Relaxed surfaces of TiSiSb (P4/nmm)

Miller indices refer to the conventional cell with roughly a = 3.6 Å, c = 8.4 Å. A slab's termination, or an adsorbate's site, needn't be the most stable one. Unless it was free, the lattice is the bulk crystal's, which may come from another functional.

A (001) slab (4 Sb, 4 Si and 4 Ti atoms), relaxed in r2SCAN:
12
Lattice="3.6208 0 0 0 3.6208 0 0 0 29.1988" pbc="T T F"
Sb 2.716 2.716 7.454
Ti 0.905 0.905 8.505
Si 2.716 0.905 10.509
Si 0.905 2.716 10.509
Ti 2.716 2.716 12.452
Sb 0.905 0.905 13.64
Sb 2.716 2.716 15.558
Ti 0.905 0.905 16.747
Si 2.716 0.905 18.69
Si 0.905 2.716 18.69
Ti 2.716 2.716 20.693
Sb 0.905 0.905 21.745
